Relaxed structures: Li2CuS2

One point defect at a time was put into Li2CuS2: Cu vacancy; S interstitial. The perfect cell has 30 atoms. Its lattice was held, and the atoms relaxed.

Li2CuS2 (Pmm2), relaxed in PBE (VASP):
{"group": "Pmm2", "cell": {"a": 3.81, "b": 3.81, "c": 5.899}, "sites": [["Cu", "1d", 0.5, 0.5, 0.5], ["Li", "1a", 0, 0, 0.5001], ["Li", "1a", 0, 0, 0.9999], ["S", "1b", 0, 0.5, 0.2683], ["S", "1c", 0.5, 0, 0.7317]]}

A neutral Cu vacancy in Li2CuS2 (Pmm2), 30-atom cell, relaxed in PBE (VASP):
{"group": "C2", "cell": {"a": 10.777, "b": 11.798, "c": 8.52, "beta": 108.43}, "sites": [["Cu", "2a", 0, 0.5001, 0], ["Cu", "4c", 0.1622, 0.5001, 0.6669], ["Cu", "4c", 0.1658, 0.003, 0.6575], ["Li", "4c", 0.0777, 0.9979, 0.3049], ["Li", "4c", 0.083, 0.2508, 0.3335], ["Li", "4c", 0.0843, 0.5021, 0.3319], ["Li", "4c", 0.0863, 0.7489, 0.3394], ["Li", "4c", 0.2297, 0.9987, 0.9995], ["Li", "4c", 0.2454, 0.2491, 0.9989], ["S", "2b", 0, 0.3864, 0.5], ["S", "2b", 0, 0.8874, 0.5], ["S", "4c", 0.0841, 0.6162, 0.8353], ["S", "4c", 0.0926, 0.1261, 0.8098], ["S", "4c", 0.1687, 0.3873, 0.1676], ["S", "4c", 0.1965, 0.8686, 0.1964], ["S", "4c", 0.2496, 0.6143, 0.5093]]}

A neutral S interstitial in Li2CuS2 (Pmm2), 30-atom cell, relaxed in PBE (VASP):
31
Lattice="-3.8104 -3.8104 -5.8988 3.8104 3.8104 -5.8988 7.6208 -3.8104 0" pbc="T T T"
S 6.641 -2.218 -10.634
S 3.65 -1.899 -10.186
Li 7.616 -3.728 -8.902
Cu 5.702 -5.72 -8.815
Li 3.765 -3.837 -8.838
Cu 1.848 -1.888 -8.765
Li 3.81 0 -8.802
Cu 5.51 -1.902 -8.697
Cu 2.111 1.902 -8.697
S 5.728 -3.817 -7.473
S 1.894 -3.814 -7.431
S 1.886 0.032 -7.426
S 5.735 -0.032 -7.426
Li 3.812 -3.459 -6.032
Li 3.808 3.459 -6.032
Li 0 -3.81 -5.868
Li 7.631 -3.795 -5.879
Li 7.611 -0.015 -5.879
Li 3.81 0 -5.841
S 4.79 -5.403 -4.735
S 0.16 -1.912 -4.287
S 3.821 -1.887 -4.256
S 7.621 -1.905 -4.303
S 3.8 1.887 -4.256
Li 3.815 -3.893 -3.003
Cu 1.962 -1.923 -2.866
Cu 5.729 -1.901 -2.916
Li 0.046 0.026 -2.939
Li 3.81 0 -2.887
S 5.703 -3.804 -1.575
S 1.917 0.003 -1.532
